Relaxed structures from a DFT study of the reaction GaCH3(g) → GaCH3* (adsorption of a growth species) on clean GaP(110)

They can include metastable forms, forms that only their symmetry keeps from distorting, and reference structures, such as a clean host or a free molecule. Many lattices were held, and may come from another functional. Learned potentials proposed many of the starting structures, and made any amorphous part.

A slab (30 Ga, 12 H and 30 P atoms), relaxed in r2SCAN+rVV10 with the first 24 atoms held:
72
Lattice="11.5332 0 0 0 10.8736 0 0 0 25" pbc="T T F"
H 1.922 3.625 6
H 5.767 3.625 6
H 9.611 3.625 6
H 1.922 9.062 6
H 5.767 9.062 6
H 9.611 9.062 6
H 0 0.534 6.114
H 3.844 0.534 6.114
H 7.689 0.534 6.114
H 0 5.97 6.114
H 3.844 5.97 6.114
H 7.689 5.97 6.114
P 0 1.359 7.282
P 3.844 1.359 7.282
P 7.689 1.359 7.282
Ga 1.922 2.718 7.282
Ga 5.767 2.718 7.282
Ga 9.611 2.718 7.282
P 0 6.796 7.282
P 3.844 6.796 7.282
P 7.689 6.796 7.282
Ga 1.922 8.155 7.282
Ga 5.767 8.155 7.282
Ga 9.611 8.155 7.282
P 1.923 4.011 9.216
P 5.767 4.011 9.217
P 9.611 4.011 9.216
Ga 0.001 5.371 9.177
Ga 3.845 5.371 9.177
Ga 7.689 5.372 9.178
P 1.923 9.448 9.216
P 5.767 9.448 9.217
P 9.611 9.448 9.217
Ga 0.001 10.808 9.177
Ga 3.845 10.809 9.178
Ga 7.688 10.809 9.177
P 0 1.272 11.122
P 3.845 1.272 11.124
P 7.689 1.272 11.123
Ga 1.922 2.641 11.112
Ga 5.766 2.641 11.113
Ga 9.611 2.641 11.112
P 0 6.708 11.122
P 3.845 6.709 11.123
P 7.689 6.708 11.124
Ga 1.922 8.078 11.112
Ga 5.767 8.078 11.113
Ga 9.611 8.078 11.112
P 1.923 4.014 13.04
P 5.767 4.014 13.041
P 9.611 4.013 13.04
P 1.923 9.45 13.04
P 5.768 9.451 13.042
P 9.612 9.45 13.04
Ga 0 5.376 13.104
Ga 3.845 5.377 13.106
Ga 7.689 5.376 13.108
Ga 0.001 10.813 13.104
Ga 3.845 10.813 13.108
Ga 7.69 10.814 13.107
Ga 1.923 2.265 14.565
Ga 5.768 2.265 14.566
Ga 9.613 2.264 14.565
Ga 1.923 7.701 14.564
Ga 5.768 7.701 14.565
Ga 9.613 7.701 14.565
P 0.001 1.125 15.16
P 3.845 1.127 15.163
P 7.69 1.126 15.163
P 0.001 6.562 15.16
P 3.845 6.563 15.162
P 7.69 6.563 15.163

A slab (1 C, 31 Ga, 15 H and 30 P atoms), relaxed in r2SCAN+rVV10 with the first 24 atoms held:
77
Lattice="11.5332 0 0 0 10.8736 0 0 0 25" pbc="T T F"
H 1.922 3.625 6
H 5.767 3.625 6
H 9.611 3.625 6
H 1.922 9.062 6
H 5.767 9.062 6
H 9.611 9.062 6
H 0 0.534 6.114
H 3.844 0.534 6.114
H 7.689 0.534 6.114
H 0 5.97 6.114
H 3.844 5.97 6.114
H 7.689 5.97 6.114
P 0 1.359 7.282
P 3.844 1.359 7.282
P 7.689 1.359 7.282
Ga 1.922 2.718 7.282
Ga 5.767 2.718 7.282
Ga 9.611 2.718 7.282
P 0 6.796 7.282
P 3.844 6.796 7.282
P 7.689 6.796 7.282
Ga 1.922 8.155 7.282
Ga 5.767 8.155 7.282
Ga 9.611 8.155 7.282
P 1.916 4.008 9.224
P 5.766 4.006 9.204
P 9.615 4.006 9.226
Ga 3.844 5.364 9.168
Ga 7.688 5.365 9.168
Ga 11.531 5.375 9.181
P 9.615 9.448 9.22
P 1.917 9.45 9.219
P 5.768 9.461 9.207
Ga 3.837 10.807 9.178
Ga 7.698 10.808 9.181
Ga 11.53 10.812 9.18
P 3.833 1.258 11.127
P 7.7 1.261 11.128
Ga 1.916 2.626 11.117
Ga 5.765 2.604 11.074
Ga 9.62 2.627 11.121
P 3.841 6.738 11.094
P 7.689 6.735 11.098
P 11.532 6.729 11.13
Ga 1.921 8.1 11.129
Ga 5.767 8.105 11.104
Ga 9.606 8.098 11.13
P 0.001 1.238 11.154
P 5.767 3.961 12.939
P 1.926 4.013 13.038
P 9.607 4.015 13.041
Ga 3.885 5.329 12.989
Ga 7.649 5.33 12.999
P 5.768 9.523 13.023
Ga 0 5.358 13.077
P 1.964 9.437 13.098
P 9.568 9.438 13.098
Ga 3.857 0.033 13.187
Ga 7.678 0.037 13.188
Ga -0.001 10.773 13.162
Ga 5.77 7.774 14.489
Ga 1.935 2.269 14.587
Ga 9.591 2.271 14.59
Ga 1.905 7.653 14.592
Ga 9.622 7.654 14.594
Ga 5.759 2.742 14.953
P 3.93 6.519 15.077
P 7.603 6.516 15.09
P 11.53 1.145 15.169
P 3.895 1.254 15.197
P 7.63 1.261 15.2
P 11.532 6.491 15.191
Ga 5.72 4.826 16.367
H 5.748 6.707 18.132
C 5.728 5.617 18.167
H 4.83 5.296 18.701
H 6.608 5.262 18.71

A slab (1 C, 31 Ga, 15 H and 30 P atoms), relaxed in r2SCAN+rVV10 with the first 24 atoms held:
77
Lattice="11.5332 0 0 0 10.8736 0 0 0 25" pbc="T T F"
H 1.922 3.625 6
H 5.767 3.625 6
H 9.611 3.625 6
H 1.922 9.062 6
H 5.767 9.062 6
H 9.611 9.062 6
H 0 0.534 6.114
H 3.844 0.534 6.114
H 7.689 0.534 6.114
H 0 5.97 6.114
H 3.844 5.97 6.114
H 7.689 5.97 6.114
P 0 1.359 7.282
P 3.844 1.359 7.282
P 7.689 1.359 7.282
Ga 1.922 2.718 7.282
Ga 5.767 2.718 7.282
Ga 9.611 2.718 7.282
P 0 6.796 7.282
P 3.844 6.796 7.282
P 7.689 6.796 7.282
Ga 1.922 8.155 7.282
Ga 5.767 8.155 7.282
Ga 9.611 8.155 7.282
P 1.918 4.009 9.225
P 5.767 4.006 9.205
P 9.616 4.008 9.225
Ga 0 5.377 9.183
Ga 3.846 5.367 9.17
Ga 7.688 5.366 9.17
P 1.917 9.45 9.22
P 9.616 9.45 9.22
P 5.767 9.463 9.207
Ga 0 10.814 9.183
Ga 3.836 10.809 9.18
Ga 7.697 10.81 9.18
P 3.832 1.262 11.128
P 7.7 1.262 11.128
Ga 1.915 2.631 11.12
Ga 5.765 2.606 11.076
Ga 9.618 2.63 11.121
P 0.001 6.731 11.133
P 3.845 6.74 11.098
P 7.69 6.739 11.096
Ga 1.926 8.102 11.132
Ga 5.768 8.111 11.107
Ga 9.61 8.101 11.131
P 0 1.241 11.155
P 5.767 3.964 12.941
P 1.927 4.018 13.04
P 9.608 4.017 13.041
Ga 3.887 5.334 12.997
Ga 7.649 5.332 12.993
P 5.767 9.53 13.025
Ga 0.001 5.362 13.082
P 1.966 9.443 13.1
P 9.569 9.44 13.1
Ga 3.856 0.043 13.191
Ga 7.679 0.039 13.189
Ga 0 10.778 13.164
Ga 5.764 7.78 14.489
Ga 1.941 2.277 14.591
Ga 9.596 2.274 14.591
Ga 1.91 7.659 14.594
Ga 9.627 7.658 14.595
Ga 5.77 2.75 14.959
P 3.93 6.52 15.084
P 7.602 6.522 15.078
P 0.002 1.15 15.171
P 3.901 1.266 15.203
P 7.636 1.261 15.2
P 0.002 6.497 15.194
Ga 5.798 4.843 16.366
H 5.653 6.741 18.105
C 5.828 5.666 18.153
H 6.804 5.485 18.61
H 5.056 5.208 18.776

A slab (1 C, 31 Ga, 15 H and 30 P atoms), relaxed in r2SCAN+rVV10 with the first 24 atoms held:
77
Lattice="11.5332 0 0 0 10.8736 0 0 0 25" pbc="T T F"
H 1.922 3.625 6
H 5.767 3.625 6
H 9.611 3.625 6
H 1.922 9.062 6
H 5.767 9.062 6
H 9.611 9.062 6
H 0 0.534 6.114
H 3.844 0.534 6.114
H 7.689 0.534 6.114
H 0 5.97 6.114
H 3.844 5.97 6.114
H 7.689 5.97 6.114
P 0 1.359 7.282
P 3.844 1.359 7.282
P 7.689 1.359 7.282
Ga 1.922 2.718 7.282
Ga 5.767 2.718 7.282
Ga 9.611 2.718 7.282
P 0 6.796 7.282
P 3.844 6.796 7.282
P 7.689 6.796 7.282
Ga 1.922 8.155 7.282
Ga 5.767 8.155 7.282
Ga 9.611 8.155 7.282
P 1.922 4.006 9.205
P 5.771 4.01 9.225
P 9.605 4.009 9.225
Ga 0.001 5.366 9.17
Ga 3.843 5.367 9.17
Ga 7.688 5.379 9.184
P 9.605 9.45 9.221
P 1.923 9.464 9.206
P 5.772 9.45 9.22
Ga 3.854 10.81 9.181
Ga 7.688 10.814 9.183
Ga 11.524 10.809 9.18
P 3.856 1.263 11.129
P 11.52 1.262 11.129
Ga 1.921 2.605 11.076
Ga 5.773 2.631 11.121
Ga 9.604 2.631 11.121
P -0.001 6.741 11.096
P 3.844 6.741 11.097
P 7.688 6.733 11.134
Ga 1.922 8.113 11.106
Ga 5.763 8.103 11.133
Ga 9.613 8.104 11.134
P 7.689 1.242 11.155
P 1.921 3.964 12.942
P 5.762 4.02 13.04
P 9.614 4.019 13.04
Ga 0.04 5.334 12.994
Ga 3.802 5.334 12.995
P 1.919 9.533 13.023
Ga 7.688 5.363 13.082
P 5.723 9.441 13.102
P 9.652 9.443 13.104
Ga 0.008 0.044 13.193
Ga 3.834 0.041 13.192
Ga 7.686 10.779 13.164
Ga 1.92 7.784 14.487
Ga 5.748 2.278 14.592
Ga 9.626 2.278 14.592
Ga 5.781 7.659 14.599
Ga 9.597 7.656 14.595
Ga 1.921 2.75 14.959
P 0.086 6.522 15.082
P 3.756 6.525 15.081
P 7.687 1.153 15.171
P 0.052 1.266 15.205
P 3.789 1.264 15.202
P 7.689 6.494 15.195
Ga 1.921 4.842 16.366
H 1.863 6.744 18.106
C 1.943 5.657 18.157
H 1.108 5.265 18.743
H 2.88 5.392 18.653

A slab (1 C, 31 Ga, 15 H and 30 P atoms), relaxed in r2SCAN+rVV10 with the first 24 atoms held:
77
Lattice="11.5332 0 0 0 10.8736 0 0 0 25" pbc="T T F"
H 1.922 3.625 6
H 5.767 3.625 6
H 9.611 3.625 6
H 1.922 9.062 6
H 5.767 9.062 6
H 9.611 9.062 6
H 0 0.534 6.114
H 3.844 0.534 6.114
H 7.689 0.534 6.114
H 0 5.97 6.114
H 3.844 5.97 6.114
H 7.689 5.97 6.114
P 0 1.359 7.282
P 3.844 1.359 7.282
P 7.689 1.359 7.282
Ga 1.922 2.718 7.282
Ga 5.767 2.718 7.282
Ga 9.611 2.718 7.282
P 0 6.796 7.282
P 3.844 6.796 7.282
P 7.689 6.796 7.282
Ga 1.922 8.155 7.282
Ga 5.767 8.155 7.282
Ga 9.611 8.155 7.282
P 1.917 4.009 9.225
P 5.767 4.007 9.204
P 9.616 4.008 9.225
Ga 0 5.377 9.183
Ga 3.846 5.366 9.17
Ga 7.688 5.366 9.171
P 1.917 9.45 9.22
P 9.616 9.449 9.22
P 5.767 9.463 9.208
Ga 0 10.814 9.183
Ga 3.836 10.81 9.181
Ga 7.698 10.81 9.181
P 3.833 1.263 11.129
P 7.701 1.263 11.129
Ga 1.915 2.631 11.121
Ga 5.768 2.606 11.075
Ga 9.619 2.631 11.122
P -0.001 6.729 11.134
P 3.844 6.74 11.096
P 7.689 6.738 11.099
Ga 1.923 8.099 11.13
Ga 5.767 8.11 11.108
Ga 9.608 8.1 11.131
P 0.001 1.242 11.156
P 5.767 3.966 12.94
P 1.926 4.016 13.043
P 9.606 4.017 13.043
Ga 3.884 5.333 12.994
Ga 7.65 5.335 13.003
P 5.767 9.529 13.025
Ga 0 5.36 13.083
P 1.963 9.439 13.099
P 9.569 9.443 13.099
Ga 3.854 0.037 13.189
Ga 7.678 0.041 13.192
Ga 0 10.778 13.161
Ga 5.777 7.779 14.491
Ga 1.934 2.271 14.592
Ga 9.591 2.274 14.593
Ga 1.906 7.657 14.594
Ga 9.623 7.659 14.592
Ga 5.757 2.747 14.954
P 3.933 6.524 15.075
P 7.608 6.521 15.09
P 11.529 1.147 15.172
P 3.894 1.257 15.2
P 7.629 1.265 15.203
P -0.001 6.496 15.193
Ga 5.697 4.833 16.376
C 5.723 5.609 18.19
H 6.638 6.182 18.347
H 4.861 6.258 18.35
H 5.691 4.792 18.916
